Relaxed point defects in Bi3SbTe6 (R3m)

Each is one defect in a periodic cell, named by the atoms that it adds and removes. Nearby atoms may have rearranged, and its site needn't be the most stable one. Unless it was free, the lattice is the bulk crystal's, which may come from another functional.

One interstitial Te atom (Bi21Sb7Te43, charge +4), relaxed in r2SCAN+rVV10:
71
Lattice="-8.7318 -7.5619 0 2.1829 -11.3429 0 0 -2.5206 20.9051" pbc="T T T"
Te -2.216 -13.869 1.567
Te -6.593 -13.821 1.573
Te -6.616 -6.265 1.56
Te -0.1 -10.081 1.707
Te -4.423 -10.014 1.704
Te -2.182 -6.304 1.694
Te -0.062 -2.513 1.663
Te -4.408 -15.088 3.186
Te 0.032 -12.561 4.727
Te -6.556 -8.848 4.736
Te -0.057 -5.004 4.743
Te -2.185 -8.797 4.771
Te -6.578 -16.338 4.874
Te -4.366 -12.586 4.886
Te -4.391 -5.043 4.863
Bi -6.512 -18.96 6.508
Bi -6.67 -11.323 6.52
Bi -2.062 -11.271 6.528
Bi -4.42 -7.668 6.531
Bi -2.167 -3.676 6.504
Bi -0.121 -7.432 6.56
Bi -4.39 -15.096 6.848
Te -4.406 -10.084 8.542
Te -0.005 -10.065 8.533
Te -2.227 -6.252 8.54
Te -0.028 -2.491 8.515
Te -4.384 -17.661 8.595
Te -6.609 -13.827 8.595
Te -2.178 -13.82 8.594
Bi -2.207 -8.806 10.547
Bi -6.57 -16.376 10.633
Bi -2.23 -16.355 10.637
Bi -4.394 -12.595 10.638
Bi -0.021 -12.544 10.69
Bi -6.541 -8.848 10.664
Bi -0.076 -5.042 10.676
Te -2.223 -11.29 12.342
Te -4.385 -7.551 12.326
Te -0.057 -7.555 12.342
Te -6.557 -18.878 12.38
Te -4.428 -15.102 12.361
Te -6.594 -11.344 12.373
Te -2.249 -3.747 12.382
Te -4.348 -17.633 15.147
Te -2.231 -13.85 15.14
Te -4.385 -10.051 15.143
Te 0.012 -10.086 15.136
Te -6.585 -13.838 15.197
Te -2.185 -6.277 15.175
Te -0.031 -2.535 15.17
Sb -0.034 -12.645 16.747
Sb -2.153 -8.785 16.749
Sb -6.552 -16.387 16.802
Sb -2.221 -16.358 16.801
Sb -4.448 -12.548 16.774
Sb -6.576 -8.793 16.792
Sb -0.038 -5.021 16.894
Te -6.615 -18.907 18.733
Te -4.414 -15.066 18.737
Te -4.372 -7.561 18.73
Te -0.064 -15.101 18.804
Te -6.581 -11.293 18.792
Te -2.225 -11.326 18.826
Te -0.017 -7.568 18.784
Bi -4.396 -17.645 20.451
Bi 1.992 -13.901 20.809
Bi -2.284 -13.768 20.82
Bi -6.547 -13.708 20.796
Bi -0.082 -10.163 20.811
Bi -4.299 -10.064 20.817
Bi -2.115 -6.408 20.772

One interstitial Te atom (Bi21Sb7Te43, charge -2), loosely relaxed in r2SCAN+rVV10:
71
Lattice="-8.7318 -7.5619 0 2.1829 -11.3429 0 0 -2.5206 20.9051" pbc="T T T"
Bi -3.994 -15.073 0.038
Te -6.581 -13.893 1.528
Te -4.314 -10.089 1.475
Te 0.101 -10.151 1.561
Te -6.461 -6.297 1.591
Te 0.394 -2.348 1.741
Te -2.117 -6.716 1.766
Bi -2.279 -3.708 2.269
Te -2.83 -13.47 2.354
Te -6.587 -16.335 4.745
Te -0.059 -12.539 4.829
Te -2.234 -8.862 4.798
Te -6.549 -8.771 4.801
Te -4.44 -5.019 4.826
Te -0.03 -4.999 4.802
Te -4.549 -12.471 4.888
Bi -6.568 -18.836 6.513
Bi -0.069 -7.556 6.51
Bi -4.479 -15.049 6.551
Bi -2.283 -11.288 6.597
Bi -6.662 -11.241 6.614
Bi -4.41 -7.545 6.55
Bi -2.247 -3.737 6.575
Te -4.435 -17.611 8.547
Te -2.252 -13.86 8.595
Te -6.63 -13.817 8.591
Te -4.444 -10.032 8.613
Te -0.059 -10.049 8.567
Te -2.218 -6.273 8.567
Te -0.107 -2.428 8.609
Bi -2.241 -16.368 10.617
Bi -6.607 -16.343 10.624
Bi -0.054 -12.581 10.64
Bi -2.236 -8.792 10.646
Bi -0.085 -5.001 10.609
Bi -4.423 -12.574 10.656
Bi -6.631 -8.784 10.653
Te -4.427 -15.101 12.345
Te -0.049 -7.489 12.335
Te -2.294 -3.766 12.35
Te -6.631 -18.844 12.383
Te -6.635 -11.312 12.356
Te -2.24 -11.304 12.38
Te -4.429 -7.545 12.36
Te -0.131 -2.637 14.919
Te 0.085 -9.9 14.994
Te -4.349 -17.614 15.115
Te -6.488 -13.855 15.105
Te -2.189 -13.894 15.11
Te -4.291 -10.17 15.051
Te -2.186 -6.354 15.097
Sb -6.492 -8.855 16.605
Sb -2.181 -16.434 16.705
Sb 0.11 -12.612 16.672
Sb -2.151 -8.906 16.75
Sb -0.008 -4.995 16.676
Sb -4.331 -12.661 16.782
Sb -6.69 -16.313 16.856
Te 0.15 -14.863 18.444
Te -4.537 -7.785 18.371
Te -6.48 -18.888 18.678
Te -4.323 -15.151 18.719
Te -2.143 -11.433 18.69
Te -6.52 -11.349 18.651
Te -0.079 -7.546 18.692
Te -3.019 -5.895 20.466
Bi -6.511 -13.923 20.683
Bi -8.63 -10.069 20.691
Bi -4.262 -10.125 20.699
Bi 0.061 -10.127 20.67
Bi -2.038 -14.176 20.881

One interstitial Te atom (Bi21Sb7Te43, charge -4), relaxed in r2SCAN+rVV10:
71
Lattice="-8.7318 -7.5619 0 2.1829 -11.3429 0 0 -2.5206 20.9051" pbc="T T T"
Bi -0.077 -7.574 0.068
Bi -4.358 -15.109 0.187
Bi -6.494 -11.379 0.177
Bi -2.148 -11.345 0.248
Bi -4.331 -7.456 0.178
Bi -2.134 -3.744 0.156
Bi -6.497 -18.905 0.447
Te -6.614 -13.921 1.905
Te -4.43 -10.07 1.946
Te -2.11 -6.286 1.943
Te -2.188 -13.899 1.956
Te -0.097 -9.96 2.016
Te -0.043 -2.553 2.037
Te -6.394 -6.25 2.053
Te -6.525 -16.392 4.64
Te -4.357 -12.611 4.62
Te 0.003 -12.542 4.617
Te -6.542 -8.835 4.628
Te -2.199 -8.82 4.633
Te 0.014 -5.05 4.623
Te -4.315 -5.04 4.632
Bi -2.185 -3.734 6.336
Bi -6.535 -18.898 6.376
Bi -4.358 -15.112 6.365
Bi -6.564 -11.352 6.358
Bi -2.195 -11.328 6.358
Bi -0.02 -7.561 6.36
Bi -4.379 -7.543 6.374
Te -4.36 -17.645 8.436
Te -6.544 -13.893 8.407
Te -2.192 -13.852 8.438
Te -4.426 -10.081 8.41
Te 0.004 -10.084 8.443
Te -2.186 -6.223 8.354
Te -0.044 -2.547 8.418
Bi -2.251 -8.751 10.321
Bi -4.409 -12.582 10.428
Bi -6.616 -8.831 10.437
Bi -6.54 -16.377 10.472
Bi -2.171 -16.358 10.461
Bi -0.003 -12.59 10.472
Bi -0.024 -5.052 10.467
Te -2.252 -11.166 12.051
Te -4.483 -7.581 12.124
Te -0.074 -7.623 12.135
Te -6.583 -18.893 12.229
Te -4.331 -15.101 12.218
Te -6.58 -11.352 12.21
Te -2.168 -3.804 12.241
Te -1.627 -13.125 14.629
Te -2.343 -7.224 14.814
Te -6.643 -14.299 14.854
Te -8.398 -10.092 15.424
Te -4.285 -17.752 15.543
Te -4.395 -10.293 15.474
Te 0.127 -10.174 15.521
Sb -2.728 -15.095 16.288
Te -2.429 -5.117 16.607
Sb -5 -12.877 16.736
Sb -7.968 -12.628 16.842
Sb 0.014 -12.775 16.892
Sb -6.469 -16.591 17.11
Sb -2.2 -9.035 17.108
Sb -6.449 -8.819 17.182
Te -6.522 -18.944 19.01
Te -2.205 -11.505 19.007
Te -0.014 -7.584 19.017
Te -4.293 -7.541 19.086
Te -4.365 -15.151 19.257
Te 0.15 -14.999 19.418
Te -6.62 -11.209 19.384

One interstitial Te atom (Bi21Sb7Te43, charge +1, atomic moments summing to 0.6 μB), relaxed in r2SCAN+rVV10:
71
Lattice="-8.7318 -7.5619 0 2.1829 -11.3429 0 0 -2.5206 20.9051" pbc="T T T"
Bi -6.546 -18.904 0.172
Bi -4.328 -15.16 0.177
Bi -6.577 -11.346 0.189
Bi 0.022 -7.555 0.155
Bi -4.325 -7.546 0.2
Bi -2.163 -3.799 0.173
Bi -2.171 -11.388 0.251
Te -6.541 -13.858 1.885
Te -2.181 -13.908 1.935
Te -4.385 -10.073 1.896
Te -0.004 -10.056 1.898
Te -6.544 -6.311 1.901
Te -2.156 -6.303 1.909
Te -0.011 -2.499 1.903
Te -6.547 -16.291 4.62
Te -4.363 -12.525 4.639
Te -0.012 -12.518 4.621
Te -6.545 -8.755 4.629
Te -2.178 -8.74 4.638
Te -4.358 -4.999 4.629
Te 0.009 -4.941 4.63
Bi -6.565 -18.806 6.323
Bi -4.369 -15.037 6.344
Bi -0.003 -7.453 6.344
Bi -2.211 -3.684 6.338
Bi -6.556 -11.25 6.351
Bi -2.194 -11.236 6.357
Bi -4.376 -7.485 6.363
Te -0.046 -2.417 8.349
Te -4.38 -17.582 8.356
Te -6.532 -13.773 8.381
Te -2.214 -13.748 8.366
Te -4.384 -10.007 8.409
Te -0.001 -9.94 8.358
Te -2.199 -6.203 8.372
Bi -6.498 -16.291 10.402
Bi -2.226 -16.249 10.365
Bi -0.033 -12.444 10.381
Bi -6.635 -8.746 10.41
Bi -2.206 -8.716 10.39
Bi 0.001 -4.908 10.367
Bi -4.394 -12.497 10.484
Te -2.222 -3.608 12.043
Te -4.479 -7.439 12.08
Te 0.051 -7.434 12.085
Te -6.597 -18.801 12.177
Te -4.375 -15.038 12.203
Te -6.6 -11.236 12.197
Te -2.203 -11.218 12.188
Te -2.173 -7.843 14.565
Te -2.127 -5.21 15.178
Te -4.315 -17.621 15.407
Te -6.524 -13.86 15.406
Te 0.115 -2.459 15.448
Te -2.238 -13.802 15.46
Te -4.373 -10.25 15.49
Te 0.059 -10.248 15.476
Sb -6.53 -16.398 17.086
Sb -2.258 -16.274 17.149
Sb -4.413 -12.689 17.147
Sb 0.053 -12.67 17.149
Sb -6.484 -8.761 17.126
Sb -2.165 -9.098 17.189
Sb 0.134 -4.919 17.151
Te -6.528 -18.902 19.021
Te -0.004 -7.558 18.985
Te -4.298 -7.546 19.007
Te -4.393 -15.181 19.061
Te 0.012 -15.158 19.072
Te -2.165 -11.477 19.084
Te -6.521 -11.288 19.068

One interstitial Te atom (Bi21Sb7Te43, charge +3, atomic moments summing to 0.7 μB), relaxed in r2SCAN+rVV10:
71
Lattice="-8.7318 -7.5619 0 2.1829 -11.3429 0 0 -2.5206 20.9051" pbc="T T T"
Te -2.104 -13.827 1.444
Te -6.563 -6.241 1.534
Te -6.558 -13.822 1.553
Te -4.376 -10.026 1.642
Te -2.17 -6.27 1.637
Te -0.012 -2.49 1.624
Te -0.054 -10.056 1.653
Te -4.425 -15.091 3.185
Te -0.011 -12.589 4.778
Te -6.603 -8.837 4.794
Te -2.234 -8.807 4.807
Te -0.078 -5.036 4.801
Te -4.42 -12.608 4.911
Te -4.432 -5.044 4.886
Te -6.689 -16.389 4.999
Bi -6.596 -18.953 6.581
Bi -6.706 -11.327 6.575
Bi -2.115 -11.293 6.567
Bi -4.462 -7.672 6.58
Bi -0.162 -7.495 6.618
Bi -2.203 -3.707 6.561
Bi -4.456 -15.122 6.858
Te -4.421 -17.668 8.648
Te -2.212 -13.83 8.638
Te -4.428 -10.089 8.585
Te -0.061 -10.089 8.603
Te -2.279 -6.256 8.634
Te -0.062 -2.541 8.6
Te -6.638 -13.84 8.65
Bi -2.243 -8.805 10.614
Bi -6.596 -16.381 10.686
Bi -2.243 -16.372 10.658
Bi -4.418 -12.61 10.684
Bi -0.058 -12.57 10.73
Bi -6.573 -8.854 10.705
Bi -0.105 -5.045 10.707
Te -6.58 -18.894 12.418
Te -4.451 -15.11 12.402
Te -6.607 -11.351 12.408
Te -2.247 -11.302 12.389
Te -4.418 -7.552 12.375
Te -0.083 -7.565 12.385
Te -2.275 -3.761 12.425
Te -4.326 -17.63 15.116
Te -6.548 -13.839 15.143
Te -2.204 -13.838 15.106
Te 0.03 -10.071 15.097
Te -4.363 -10.043 15.106
Te -2.162 -6.268 15.132
Te -0.003 -2.519 15.125
Sb -2.192 -16.357 16.745
Sb 0.009 -12.612 16.708
Sb -4.41 -12.538 16.721
Sb -6.549 -8.781 16.748
Sb -2.124 -8.785 16.731
Sb -6.55 -16.366 16.788
Sb -0.003 -5.025 16.817
Te -6.583 -18.89 18.692
Te -4.381 -15.055 18.684
Te -0.005 -15.079 18.734
Te -6.552 -11.297 18.746
Te -2.191 -11.283 18.736
Te 0.033 -7.567 18.69
Te -4.336 -7.543 18.682
Bi -4.326 -17.613 20.441
Bi -6.503 -13.704 20.745
Bi -2.079 -6.335 20.725
Bi 2.051 -13.873 20.758
Bi -2.195 -13.788 20.751
Bi -4.265 -10.059 20.754
Bi -0.055 -10.133 20.755

One interstitial Te atom (Bi21Sb7Te43, charge -1, atomic moments summing to 0.6 μB), loosely relaxed in r2SCAN+rVV10:
71
Lattice="-8.7318 -7.5619 0 2.1829 -11.3429 0 0 -2.5206 20.9051" pbc="T T T"
Bi -4.059 -15.044 0.01
Te -6.557 -13.905 1.527
Te -4.334 -10.084 1.51
Te 0.08 -10.132 1.569
Te -6.465 -6.272 1.594
Te 0.38 -2.333 1.732
Te -2.132 -6.752 1.765
Bi -2.268 -3.738 2.192
Te -2.753 -13.464 2.258
Te -6.583 -16.338 4.754
Te -0.051 -12.538 4.828
Te -2.224 -8.859 4.812
Te -6.539 -8.768 4.812
Te -4.429 -5.016 4.832
Te -0.026 -5.001 4.806
Te -4.524 -12.488 4.873
Bi -6.569 -18.838 6.515
Bi -4.469 -15.051 6.55
Bi -0.062 -7.552 6.52
Bi -6.643 -11.252 6.601
Bi -2.278 -11.292 6.598
Bi -4.398 -7.543 6.559
Bi -2.241 -3.732 6.571
Te -4.426 -17.61 8.558
Te -2.247 -13.857 8.598
Te -6.619 -13.819 8.592
Te -0.054 -10.05 8.569
Te -4.434 -10.035 8.61
Te -2.208 -6.265 8.579
Te -0.089 -2.438 8.61
Bi -2.242 -16.361 10.613
Bi -6.605 -16.344 10.62
Bi -0.049 -12.582 10.634
Bi -6.621 -8.781 10.645
Bi -2.234 -8.79 10.638
Bi -0.067 -5.002 10.619
Bi -4.419 -12.572 10.652
Te -4.426 -15.101 12.343
Te -0.05 -7.502 12.342
Te -2.28 -3.764 12.349
Te -6.622 -18.848 12.373
Te -6.619 -11.304 12.361
Te -2.239 -11.305 12.371
Te -4.42 -7.535 12.352
Te 0.071 -9.958 15.011
Te -0.109 -2.618 14.965
Te -4.359 -17.631 15.104
Te -6.511 -13.854 15.113
Te -2.19 -13.9 15.119
Te -4.301 -10.161 15.063
Te -2.18 -6.345 15.129
Sb -6.538 -8.873 16.596
Sb -2.209 -16.428 16.707
Sb 0.081 -12.595 16.703
Sb -0.017 -5.021 16.728
Sb -6.661 -16.311 16.847
Sb -4.343 -12.655 16.773
Sb -2.163 -8.896 16.751
Te -4.553 -7.805 18.413
Te 0.11 -14.876 18.523
Te -6.484 -18.887 18.682
Te -4.344 -15.139 18.712
Te -6.529 -11.351 18.669
Te -2.154 -11.426 18.702
Te -0.044 -7.559 18.675
Te -2.931 -6.016 20.32
Bi -6.541 -13.915 20.676
Bi -8.634 -10.05 20.7
Bi -4.294 -10.124 20.707
Bi 0.059 -10.137 20.677
Bi -2.119 -14.011 20.859

One interstitial Te atom (Bi21Sb7Te43, charge -3, atomic moments summing to 0.5 μB), relaxed in r2SCAN+rVV10:
71
Lattice="-8.7318 -7.5619 0 2.1829 -11.3429 0 0 -2.5206 20.9051" pbc="T T T"
Bi -0.068 -7.562 0.056
Bi -2.144 -3.723 0.139
Bi -4.355 -15.121 0.191
Bi -6.529 -11.36 0.199
Bi -2.171 -11.326 0.224
Bi -4.316 -7.454 0.162
Bi -6.51 -18.88 0.395
Te -6.606 -13.913 1.894
Te -2.187 -13.893 1.93
Te -4.431 -10.057 1.933
Te -2.09 -6.259 1.913
Te -0.11 -9.954 1.977
Te -6.413 -6.263 2.02
Te -0.067 -2.506 2.017
Te -6.524 -16.389 4.643
Te -4.356 -12.608 4.63
Te -0.003 -12.553 4.632
Te -6.547 -8.833 4.639
Te -2.195 -8.815 4.641
Te -4.32 -5.035 4.64
Te 0.013 -5.044 4.639
Bi -6.542 -18.892 6.379
Bi -4.357 -15.106 6.374
Bi -6.566 -11.344 6.372
Bi -2.196 -11.326 6.364
Bi -0.01 -7.558 6.364
Bi -4.376 -7.54 6.37
Bi -2.189 -3.74 6.359
Te -4.358 -17.645 8.434
Te -6.532 -13.882 8.417
Te -2.187 -13.843 8.441
Te -4.419 -10.083 8.421
Te -2.181 -6.238 8.37
Te -0.05 -2.539 8.42
Te 0.002 -10.09 8.451
Bi -2.247 -8.774 10.348
Bi -6.618 -8.833 10.431
Bi -6.538 -16.382 10.463
Bi -2.169 -16.361 10.458
Bi -4.395 -12.584 10.456
Bi -0.006 -12.591 10.504
Bi -0.027 -5.047 10.468
Te -2.233 -11.182 12.113
Te -4.488 -7.579 12.117
Te -0.051 -7.613 12.127
Te -6.575 -18.888 12.237
Te -4.334 -15.105 12.215
Te -6.576 -11.348 12.211
Te -2.163 -3.814 12.253
Te -1.675 -13.24 14.736
Te -2.359 -7.248 14.801
Te -6.654 -14.279 14.87
Te -8.383 -10.061 15.386
Te -4.298 -17.732 15.485
Te -4.392 -10.334 15.468
Te 0.11 -10.199 15.475
Sb -2.77 -15.211 16.408
Te -2.359 -5.203 16.634
Sb -4.967 -12.905 16.769
Sb -7.975 -12.593 16.847
Sb 0.107 -12.714 16.907
Sb -6.506 -16.578 17.111
Sb -2.209 -9.053 17.09
Sb -6.41 -8.818 17.176
Te -6.504 -18.924 18.992
Te -2.203 -11.51 18.987
Te 0.003 -7.571 18.972
Te -4.284 -7.541 19.065
Te -4.437 -15.144 19.259
Te 0.113 -14.971 19.349
Te -6.602 -11.176 19.368

Bi in place of one Te atom (Bi22Sb7Te41, charge +3), relaxed in r2SCAN+rVV10:
70
Lattice="-8.7318 -7.5619 0 2.1829 -11.3429 0 0 -2.5206 20.9051" pbc="T T T"
Bi 2.148 -11.295 0.044
Bi -4.32 -7.595 0.042
Bi -2.14 -3.778 0.017
Bi 0.06 -7.548 0.369
Te -2.207 -13.885 1.708
Te -4.423 -10.122 1.726
Te -6.569 -6.263 1.723
Te 0.023 -2.535 1.734
Te -0.076 -10.154 1.823
Te -2.242 -6.287 1.818
Bi -6.733 -14.048 2.77
Te -6.558 -16.36 4.598
Te 0.101 -5.098 4.558
Te 0.027 -12.667 4.722
Te -4.247 -12.605 4.694
Te -6.523 -8.844 4.684
Te -2.184 -8.819 4.688
Te -4.396 -5.048 4.702
Bi -4.389 -15.118 6.443
Bi -6.439 -11.365 6.382
Bi -2.115 -11.283 6.437
Bi -4.37 -7.57 6.421
Bi -6.531 -19.154 6.539
Bi -0.027 -7.584 6.467
Bi -2.392 -3.749 6.55
Te -2.193 -13.876 8.445
Te 0.016 -2.564 8.424
Te -4.364 -17.646 8.494
Te -6.558 -13.849 8.487
Te -4.354 -10.116 8.478
Te 0.04 -10.07 8.456
Te -2.148 -6.317 8.465
Bi -6.522 -16.392 10.527
Bi -2.171 -8.857 10.525
Bi -6.535 -8.824 10.539
Bi -4.428 -12.582 10.61
Bi 0.014 -12.62 10.586
Bi -4.379 -5.072 10.564
Bi -0.011 -5.13 10.627
Te -6.553 -18.907 12.27
Te -4.364 -15.14 12.288
Te -2.187 -11.352 12.286
Te -6.577 -11.33 12.318
Te -4.358 -7.591 12.268
Te -0.019 -7.593 12.316
Te -2.199 -3.777 12.3
Te -4.354 -17.639 15.201
Te 0.03 -10.122 15.231
Te -6.533 -13.888 15.263
Te -2.176 -13.842 15.272
Te -4.364 -10.08 15.256
Te -2.184 -6.302 15.252
Te -0.014 -2.534 15.251
Sb -2.109 -8.872 16.827
Sb -6.623 -8.731 16.823
Sb -6.542 -16.344 16.897
Sb -2.164 -16.338 16.911
Sb 0.022 -12.623 16.939
Sb -0.017 -5.117 16.922
Sb -4.292 -12.551 16.958
Te -4.377 -15.128 18.83
Te -6.594 -18.909 18.895
Te -0.019 -15.137 18.855
Te -6.576 -11.323 18.906
Te -2.175 -11.303 18.883
Te -4.369 -7.583 18.879
Te -0.023 -7.601 18.854
Bi -4.216 -17.745 20.707
Bi -6.58 -13.667 20.7
Bi -2.211 -13.887 20.9

Bi in place of one Te atom (Bi22Sb7Te41, charge +5), relaxed in r2SCAN+rVV10:
70
Lattice="-8.7318 -7.5619 0 2.1829 -11.3429 0 0 -2.5206 20.9051" pbc="T T T"
Bi -6.551 -11.317 0.037
Bi -2.182 -3.809 0.027
Bi -4.31 -15.078 0.051
Bi -4.41 -7.529 0.051
Bi -2.252 -11.318 0.192
Bi -8.69 -7.608 0.185
Bi 0.036 -7.485 0.173
Te -2.179 -13.866 1.813
Te -6.55 -13.809 1.814
Te -4.425 -10.043 1.833
Te -0.002 -10.048 1.839
Te -6.533 -6.28 1.823
Te -2.205 -6.264 1.803
Te -0.028 -2.532 1.827
Te -6.513 -16.407 4.687
Te -4.372 -12.604 4.676
Te -0.01 -12.61 4.722
Te -6.569 -8.85 4.705
Te -2.178 -8.844 4.7
Te -4.355 -5.059 4.709
Te -0.039 -5.064 4.698
Bi -6.575 -18.915 6.423
Bi -4.358 -15.057 6.384
Bi -6.646 -11.389 6.395
Bi -2.203 -11.365 6.419
Bi -4.382 -7.584 6.358
Bi 0.055 -7.627 6.399
Bi -2.194 -3.783 6.443
Te -6.552 -13.887 8.493
Te -2.21 -13.876 8.537
Te -0.025 -10.093 8.505
Te -2.176 -6.343 8.536
Te -0.007 -2.526 8.504
Te -4.381 -17.643 8.58
Te -4.428 -10.134 8.565
Bi -2.396 -9.024 10.441
Bi -4.159 -5.13 10.437
Bi -6.633 -16.443 10.469
Bi -4.352 -12.669 10.509
Bi -6.62 -8.612 10.48
Bi -0.011 -4.993 10.455
Bi -0.025 -12.631 10.612
Te -6.599 -18.881 12.313
Te -2.235 -11.382 12.311
Te -4.392 -7.563 12.264
Te -0.071 -7.528 12.275
Te -2.177 -3.805 12.298
Te -4.44 -15.165 12.356
Te -6.572 -11.439 12.372
Bi -6.639 -13.954 13.876
Te -4.359 -17.678 15.299
Te -2.164 -13.823 15.271
Te -4.3 -10.063 15.296
Te 0.059 -10.037 15.27
Te -2.193 -6.243 15.324
Te 0.018 -2.522 15.271
Sb 0.037 -12.575 16.82
Sb -6.512 -8.872 16.931
Sb -2.132 -8.724 16.943
Sb -6.49 -16.585 17.045
Sb -2.249 -16.369 16.959
Sb -4.158 -12.456 17.017
Sb -0.175 -4.93 17.102
Te -6.568 -18.827 18.824
Te 0.044 -15.079 18.833
Te -2.22 -11.394 18.819
Te -6.558 -11.282 18.929
Te -4.37 -7.545 18.897
Te -0.02 -7.543 18.922
Te -4.321 -15.108 18.957

Te in place of one Bi atom (Bi20Sb7Te43, charge -1), relaxed in r2SCAN+rVV10:
70
Lattice="-8.7318 -7.5619 0 2.1829 -11.3429 0 0 -2.5206 20.9051" pbc="T T T"
Bi -6.618 -11.331 0.125
Bi -2.103 -3.791 0.109
Te -6.532 -13.923 1.732
Te 0.096 -10.107 1.654
Te -2.232 -6.39 1.745
Te -6.673 -6.327 1.66
Te -2.198 -13.879 1.755
Te -4.358 -10.088 1.761
Te -0.016 -2.821 1.971
Te -6.535 -16.391 4.738
Te -4.352 -12.602 4.712
Te 0.018 -12.612 4.708
Te -6.536 -8.826 4.706
Te -2.139 -8.841 4.718
Te -4.375 -5.056 4.693
Te 0.011 -5.091 4.701
Bi -6.551 -11.348 6.439
Bi -4.362 -7.568 6.437
Bi -2.175 -3.793 6.434
Bi -6.546 -18.907 6.461
Bi -4.362 -15.124 6.457
Bi -2.172 -11.353 6.456
Bi 0.009 -7.553 6.472
Te -4.36 -17.638 8.497
Te -6.545 -13.857 8.523
Te -2.173 -13.875 8.517
Te -4.372 -10.083 8.499
Te -0.003 -10.115 8.533
Te -2.189 -6.313 8.52
Te -0.012 -2.544 8.508
Bi -6.556 -16.388 10.572
Bi -2.182 -16.381 10.575
Bi -4.367 -12.604 10.563
Bi 0.001 -12.6 10.564
Bi -6.548 -8.825 10.558
Bi -2.189 -8.829 10.574
Bi -0.008 -5.046 10.571
Te -6.554 -18.899 12.305
Te -4.385 -15.115 12.31
Te -6.563 -11.316 12.295
Te -2.195 -11.348 12.314
Te -4.385 -7.567 12.307
Te -0.016 -7.567 12.317
Te -2.199 -3.785 12.319
Te -6.535 -13.712 15.2
Te -4.336 -10.026 15.249
Te -0.002 -2.463 15.244
Te -4.321 -17.626 15.285
Te -2.195 -13.85 15.265
Te 0.019 -10.092 15.253
Te -2.164 -6.292 15.267
Sb -6.554 -16.44 16.935
Sb -4.431 -12.583 16.891
Sb -0.003 -12.608 16.883
Sb -6.513 -8.804 16.921
Sb -2.188 -8.785 16.924
Sb 0.045 -5.025 16.872
Sb -2.174 -16.353 16.979
Te -6.547 -18.724 18.744
Te -4.382 -15.076 18.846
Te -4.349 -7.567 18.848
Te 0.009 -7.51 18.849
Te 0.04 -15.121 18.915
Te -6.608 -11.333 18.889
Te -2.196 -11.338 18.873
Bi -0.003 -10.06 20.846
Te -6.549 -21.287 20.856
Bi -4.358 -17.614 20.862
Bi -2.172 -13.907 20.853
Bi -4.373 -10.136 20.869

Te in place of one Bi atom (Bi20Sb7Te43, charge -3), loosely relaxed in r2SCAN+rVV10:
70
Lattice="-8.7318 -7.5619 0 2.1829 -11.3429 0 0 -2.5206 20.9051" pbc="T T T"
Te -8.569 -7.425 0.001
Bi -2.126 -3.754 0.037
Bi -6.644 -11.34 0.079
Bi -2.141 -11.316 0.09
Bi -0.027 -7.66 0.068
Te -6.609 -6.309 1.639
Te -6.543 -13.909 1.732
Te -4.45 -10.086 1.737
Te -2.25 -6.314 1.718
Te -2.197 -13.879 1.756
Te -0.049 -2.685 1.884
Te -0.26 -9.986 2.018
Te -2.125 -8.843 4.55
Te -6.534 -16.39 4.712
Te -4.351 -12.603 4.707
Te 0.017 -12.609 4.704
Te -6.514 -8.821 4.713
Te -4.368 -5.062 4.715
Te 0 -5.034 4.676
Bi -2.186 -11.306 6.399
Bi -4.312 -7.601 6.427
Bi -0.035 -7.559 6.402
Bi -2.19 -3.78 6.446
Bi -6.541 -18.904 6.45
Bi -4.37 -15.129 6.464
Bi -6.556 -11.34 6.454
Te -4.359 -17.64 8.499
Te -6.572 -13.86 8.494
Te -2.195 -13.829 8.492
Te -4.398 -10.074 8.525
Te -0.003 -10.095 8.512
Te -2.198 -6.297 8.528
Te -0.011 -2.532 8.501
Bi -2.185 -16.36 10.55
Bi -6.526 -16.409 10.55
Bi -4.402 -12.604 10.574
Bi -0.005 -12.58 10.576
Bi -6.544 -8.815 10.555
Bi -2.184 -8.828 10.57
Bi -0.022 -5.044 10.569
Te -6.59 -18.891 12.329
Te -4.404 -15.106 12.322
Te -2.22 -11.355 12.316
Te -6.586 -11.31 12.308
Te -0.016 -7.57 12.297
Te -4.387 -7.544 12.292
Te -2.2 -3.787 12.31
Te -2.076 -13.9 15.223
Te -6.534 -13.795 15.214
Te -4.293 -10 15.212
Te -4.309 -17.617 15.303
Te 0.05 -10.11 15.266
Te -2.149 -6.317 15.277
Te 0.062 -2.505 15.262
Sb -0.03 -12.657 16.861
Sb -4.523 -12.575 16.925
Sb -6.5 -8.832 16.892
Sb -2.168 -8.838 16.91
Sb 0.051 -5.084 16.891
Sb -6.526 -16.498 16.998
Sb -2.114 -16.318 16.968
Te -6.52 -18.854 18.848
Te -6.5 -11.395 18.778
Te -4.372 -15.061 18.853
Te 0.058 -15.095 18.92
Te -2.165 -11.373 18.858
Te -4.341 -7.569 18.861
Te 0.002 -7.589 18.872
Bi -4.351 -17.575 20.813
Bi -4.344 -10.109 20.833
